Relaxed structures from a DFT study of interstitial F in amorphous Ga-Zn oxide (Ga:Zn = 2:1)

They can include metastable forms and reference structures, such as a clean host or a free molecule. Learned potentials proposed many of the starting structures, and made any amorphous part.

A periodic cell (FGa48O96Zn24, charge -1), relaxed in r2SCAN:
169
Lattice="12.8389 0 0 0 12.8389 0 0 0 12.8389" pbc="T T T"
Zn 9.28 7.832 0.048
O 1.443 3.999 0.078
O 11.223 10.755 0.172
Ga 12.442 3.967 0.292
Zn 4.46 8.197 0.257
O 11.856 2.182 0.45
O 0.707 12.522 0.465
O 4.764 6.298 0.594
O 5.208 12.247 0.562
O 5.887 9.504 0.689
O 6.927 4.581 0.773
Ga 10.088 1.425 0.937
Zn 3.337 11.354 0.925
O 9.249 12.509 0.915
Zn 2.706 2.783 0.986
O 7.706 7.585 1.225
O 3.168 9.236 1.266
Ga 7.247 2.833 1.361
O 10.758 8.057 1.409
Ga 12.798 0.961 1.519
Ga 11.914 6.639 1.454
Ga 1.413 8.818 1.711
Ga 11.294 9.816 1.749
O 9.014 2.682 1.789
O 11.665 4.821 1.794
Ga 7.39 5.941 1.97
Ga 7.018 9.052 2.143
O 1.331 1.948 2.198
O 3.917 3.792 2.187
Ga 4.384 5.593 2.212
O 0.731 7.105 2.188
O 0.198 10.121 2.365
O 7.412 10.871 2.392
O 11.194 0.77 2.467
Zn 5.784 11.942 2.498
Ga 8.98 11.792 2.617
Zn 10.128 4.021 2.724
O 9 5.621 2.794
O 3.845 11.512 2.839
O 6.39 2.385 2.957
O 5.986 5.824 3.147
Zn 3.94 9.503 3.094
O 10.21 10.512 3.054
O 3.305 6.515 3.331
Ga 1.559 6.06 3.489
O 5.672 8.903 3.503
Ga 4.764 2.986 3.638
O 8.73 0.367 3.832
O 2.164 9.176 3.75
Ga 1.735 2.479 3.867
O 1.31 4.322 4.027
O 8.224 8.38 3.952
Ga 10.45 1.223 4.132
O 3.436 1.719 4.105
Ga 0.966 10.585 4.064
O 5.696 0.037 4.182
Ga 9.165 6.794 4.195
Ga 7.101 1.208 4.323
Ga 3.62 12.661 4.343
O 10.188 3.006 4.367
O 10.829 7.54 4.444
O 1.662 12.268 4.379
Zn 10.48 9.584 4.761
Zn 5.114 6.024 4.882
Ga 6.781 8.834 4.982
O 4.848 4.077 5.104
O 0.908 6.728 5.091
O 12.399 10.156 5.156
O 0.676 2.283 5.347
Zn 2.386 8.037 5.336
O 11.387 0.298 5.35
Zn 8.809 3.599 5.591
O 8.714 5.637 5.595
Ga 12.009 6.8 5.607
Zn 0.426 0.363 5.66
O 7.25 2.401 5.684
Ga 0.528 4.076 5.777
O 6.376 7.304 6.025
O 6.818 10.329 6.033
O 11.768 5.019 6.148
O 3.758 6.862 6.085
O 3.935 12.115 6.142
O 1.786 9.341 6.538
O 10.055 10.295 6.483
Zn 5.677 3.264 6.626
Zn 10.74 12.032 6.707
Ga 12.837 9.536 6.825
Ga 7.88 6.569 6.948
Ga 5.384 11.153 6.887
O 1.718 4.412 7.13
O 11.931 7.89 7.103
Ga 3.114 5.636 7.274
Zn 4.99 7.955 7.286
O 8.81 8.102 7.262
Zn 8.354 10.141 7.297
O 1.211 0.067 7.368
O 9.487 3.403 7.441
Ga 3.015 0.012 7.61
O 4.53 9.719 7.626
F 9.158 12.818 7.619
Ga 10.823 4.593 7.792
O 4.308 4.396 7.908
O 3.767 1.621 7.989
Ga 10.412 7.875 8.146
Zn 2.598 9.794 8.131
O 5.895 12.345 8.193
O 6.459 2.989 8.427
O 7.469 5.579 8.392
O 0.073 10.312 8.434
Zn 2.82 3.154 8.506
O 11.512 12.367 8.535
O 2.232 6.568 8.606
Ga 8.272 2.9 8.744
O 12.341 4.128 8.68
O 10.17 6.104 8.732
Zn 5.492 1.352 8.849
O 4.904 6.954 8.945
Zn 5.761 4.852 9.078
Ga 0.822 5.413 9.075
O 7.727 10.469 9.119
O 2.741 11.644 9.055
Ga 0.644 12.251 9.054
Ga 10.003 0.395 9.343
O 10.403 9.139 9.505
O 8.333 1.256 9.61
Ga 11.445 10.717 9.608
O 10.981 1.938 9.747
Zn 0.007 2.489 9.672
Ga 6.526 11.742 9.835
O 1.777 3.984 9.948
Ga 8.552 5.885 9.991
O 12.659 6.681 10.012
Ga 3.32 7.405 10.02
O 7.828 7.759 10.036
O 2.592 9.102 9.955
O 1.093 0.981 10.057
O 8.854 4.006 10.169
Ga 8.679 9.395 10.246
Ga 6.095 7.393 10.333
O 10.036 11.72 10.532
O 5.671 0.628 10.633
Ga 3.412 10.652 10.556
O 0.023 11.292 10.689
O 6.498 5.595 10.847
O 5.254 10.711 10.8
Ga 10.155 2.969 11.011
Ga 11.363 5.983 11.114
O 4.71 8.042 11.238
O 2.422 6.483 11.38
Zn 7.665 1.074 11.466
O 11.489 4.147 11.503
Ga 2.516 4.649 11.546
O 9.642 6.47 11.485
Zn 0.819 7.6 11.588
O 7.546 11.84 11.619
Zn 1.831 0.424 11.736
O 4.22 4.008 11.707
O 2.61 11.404 12.004
O 9.38 1.767 12.107
O 8.861 9.573 12.069
Ga 4.986 0.99 12.331
Ga 5.579 5.009 12.348
Ga 9.505 11.349 12.274
Ga 0.212 10.914 12.455
Ga 6.151 10.928 12.456
O 12.448 6.34 12.582
O 3.261 1.383 12.656
O 6.49 1.936 12.823
O 0.705 9.12 12.782

A periodic cell (FGa48O96Zn24, charge -1), relaxed in HSE06:
169
Lattice="12.8389 0 0 0 12.8389 0 0 0 12.8389" pbc="T T T"
O 1.431 3.995 0.074
Zn 9.277 7.836 0.054
O 11.223 10.745 0.175
Ga 12.435 3.964 0.3
Zn 4.47 8.197 0.258
O 11.849 2.186 0.456
O 0.689 12.521 0.452
O 4.759 6.297 0.603
O 5.209 12.242 0.563
O 5.895 9.505 0.687
O 6.915 4.583 0.781
Ga 10.084 1.427 0.937
Zn 3.347 11.348 0.921
O 9.262 12.503 0.908
Zn 2.709 2.78 0.973
O 7.707 7.588 1.239
O 3.166 9.237 1.269
Ga 7.243 2.835 1.359
O 10.768 8.055 1.409
Ga 12.796 0.961 1.509
Ga 11.923 6.643 1.455
Ga 1.414 8.821 1.711
O 9.008 2.684 1.782
O 11.662 4.83 1.79
Ga 11.3 9.813 1.751
Ga 7.381 5.944 1.973
Ga 7.016 9.056 2.147
O 1.332 1.937 2.19
O 3.917 3.787 2.19
Ga 4.381 5.585 2.215
O 0.736 7.107 2.187
O 0.199 10.113 2.373
O 7.418 10.873 2.384
O 11.196 0.774 2.46
Zn 5.787 11.941 2.507
Ga 8.985 11.789 2.609
Zn 10.117 4.027 2.717
O 8.984 5.622 2.804
O 3.851 11.519 2.847
O 6.39 2.385 2.953
O 10.211 10.51 3.047
O 5.977 5.832 3.144
Zn 3.936 9.515 3.093
O 3.297 6.494 3.332
Ga 1.554 6.054 3.483
O 5.673 8.919 3.503
Ga 4.764 2.976 3.632
O 8.736 0.367 3.817
O 2.167 9.176 3.76
Ga 1.734 2.481 3.852
O 1.299 4.319 4.012
O 8.213 8.373 3.956
Ga 10.456 1.22 4.124
O 3.431 1.719 4.097
Ga 0.968 10.578 4.068
O 5.701 0.053 4.181
Ga 9.158 6.798 4.199
Ga 7.112 1.211 4.313
Ga 3.618 12.664 4.346
O 10.191 2.999 4.355
O 1.667 12.254 4.387
O 10.819 7.537 4.458
Zn 10.492 9.596 4.766
Zn 5.107 6.014 4.883
Ga 6.775 8.835 4.98
O 4.866 4.064 5.094
O 0.895 6.718 5.078
O 12.41 10.152 5.165
O 11.388 0.299 5.344
O 0.677 2.285 5.328
Zn 2.371 8.021 5.34
Zn 8.833 3.597 5.596
O 8.711 5.645 5.599
Ga 12.005 6.797 5.608
Zn 0.43 0.37 5.658
O 7.269 2.402 5.669
Ga 0.537 4.074 5.766
O 6.376 7.309 6.024
O 6.81 10.329 6.028
O 3.754 6.85 6.09
O 3.942 12.133 6.147
O 11.782 5.018 6.153
O 10.041 10.318 6.476
Zn 5.701 3.255 6.612
O 1.776 9.305 6.561
Zn 10.72 12.056 6.713
Ga -0.001 9.53 6.832
Ga 7.88 6.578 6.945
Ga 5.386 11.161 6.884
O 1.745 4.387 7.101
O 11.919 7.894 7.096
Ga 3.114 5.627 7.278
Zn 4.984 7.946 7.284
O 8.806 8.107 7.272
Zn 8.344 10.139 7.292
O 1.214 0.069 7.37
O 9.499 3.419 7.451
Ga 3.014 0.015 7.617
F 9.162 0.033 7.623
O 4.534 9.718 7.594
Ga 10.839 4.601 7.796
O 4.318 4.398 7.904
O 3.769 1.608 8.021
Ga 10.409 7.883 8.143
Zn 2.62 9.802 8.121
O 5.905 12.334 8.2
O 6.475 2.984 8.416
O 7.47 5.599 8.395
O 0.05 10.335 8.421
Zn 2.824 3.161 8.483
O 11.503 12.381 8.543
O 2.228 6.549 8.607
Ga 8.284 2.908 8.748
O 12.357 4.141 8.68
O 10.171 6.112 8.717
Zn 5.505 1.343 8.855
O 4.895 6.958 8.946
O 2.742 11.638 9.048
Ga 0.632 12.249 9.046
Zn 5.774 4.84 9.071
Ga 0.825 5.418 9.109
O 7.728 10.463 9.126
Ga 10.01 0.414 9.357
O 10.395 9.15 9.496
O 8.349 1.278 9.625
Ga 11.434 10.728 9.605
Zn 0.006 2.488 9.675
O 10.98 1.956 9.76
Ga 6.521 11.726 9.841
O 1.782 3.981 9.949
O 2.606 9.099 9.944
Ga 8.569 5.897 9.976
O 12.651 6.68 10.025
Ga 3.32 7.403 10.018
O 1.08 0.968 10.054
O 7.817 7.751 10.054
O 8.858 4.021 10.167
Ga 8.674 9.383 10.245
Ga 6.087 7.369 10.332
O 10.041 11.737 10.539
O 5.683 0.62 10.64
Ga 3.404 10.651 10.552
O 0.019 11.275 10.682
O 6.47 5.579 10.848
O 5.244 10.712 10.805
Ga 10.145 2.979 11.018
Ga 11.364 5.986 11.133
O 4.71 8.028 11.238
O 2.415 6.474 11.364
Zn 7.668 1.064 11.474
O 11.474 4.156 11.522
Ga 2.508 4.645 11.549
O 9.647 6.482 11.475
Zn 0.82 7.601 11.595
O 7.543 11.826 11.618
Zn 1.834 0.414 11.73
O 4.2 4.003 11.752
O 2.611 11.4 12.001
O 9.378 1.779 12.113
O 8.875 9.572 12.058
Ga 4.99 0.983 12.331
Ga 9.512 11.342 12.271
Ga 5.566 5.01 12.357
Ga 0.202 10.913 12.448
Ga 6.146 10.929 12.455
O 3.268 1.375 12.648
O 12.45 6.346 12.587
O 6.489 1.926 12.832
O 0.709 9.127 12.787
